Relaxed crystal structures

Ir4ZnAl3 (Im-3m), relaxed in r2SCAN:
{"group": "Im-3m", "cell": {"a": 5.987}, "sites": [["Zn", "2a", 0, 0, 0], ["Al", "6b", 0, 0.5, 0.5], ["Ir", "8c", 0.25, 0.25, 0.25]]}

MgIr8Al7 (Pm-3m), relaxed in r2SCAN:
{"group": "Pm-3m", "cell": {"a": 5.999}, "sites": [["Mg", "1a", 0, 0, 0], ["Al", "1b", 0.5, 0.5, 0.5], ["Al", "3c", 0, 0.5, 0.5], ["Al", "3d", 0.5, 0, 0], ["Ir", "8g", 0.2529, 0.2529, 0.2529]]}

MgIr8Al7 (P4/mmm), relaxed in r2SCAN:
{"group": "P4/mmm", "cell": {"a": 8.492, "c": 2.997}, "sites": [["Mg", "1a", 0, 0, 0], ["Al", "1c", 0.5, 0.5, 0], ["Al", "2f", 0, 0.5, 0], ["Al", "4j", 0.2485, 0.2485, 0], ["Ir", "4m", 0.2582, 0, 0.5], ["Ir", "4o", 0.2521, 0.5, 0.5]]}

MgIr8Al7 (R-3m), relaxed in r2SCAN:
{"group": "R-3m", "cell": {"a": 4.242, "c": 41.576}, "sites": [["Mg", "3a", 0, 0, 0], ["Al", "3b", 0, 0, 0.5], ["Al", "6c", 0, 0, 0.1251], ["Al", "6c", 0, 0, 0.2499], ["Al", "6c", 0, 0, 0.3743], ["Ir", "6c", 0, 0, 0.0642], ["Ir", "6c", 0, 0, 0.1873], ["Ir", "6c", 0, 0, 0.311], ["Ir", "6c", 0, 0, 0.4382]]}
